Relaxed structures from a DFT study of the gas-phase ligand exchange MoOCl3 + SiH2I2 → MoOCl2I + SiH2ClI

They can include metastable forms and fragments. Learned potentials proposed many of the starting structures.

The reactants' complex (3 Cl, 2 H, 2 I, 1 Mo, 1 O and 1 Si atoms, doublet), relaxed in ωB97X-D3(BJ):
10
pbc="F F F"
Mo -1.36 0.283 -1.224
Cl -2.715 2.1 -0.852
Cl -0.902 -1.699 -0.119
Cl -2.996 -0.751 -2.414
O -0.21 0.603 -2.335
I 3.482 0.641 2.462
Si 1.628 -0.384 1.323
H 1.007 -1.38 2.206
H 2.048 -0.859 -0.002
I 0.018 1.447 0.955
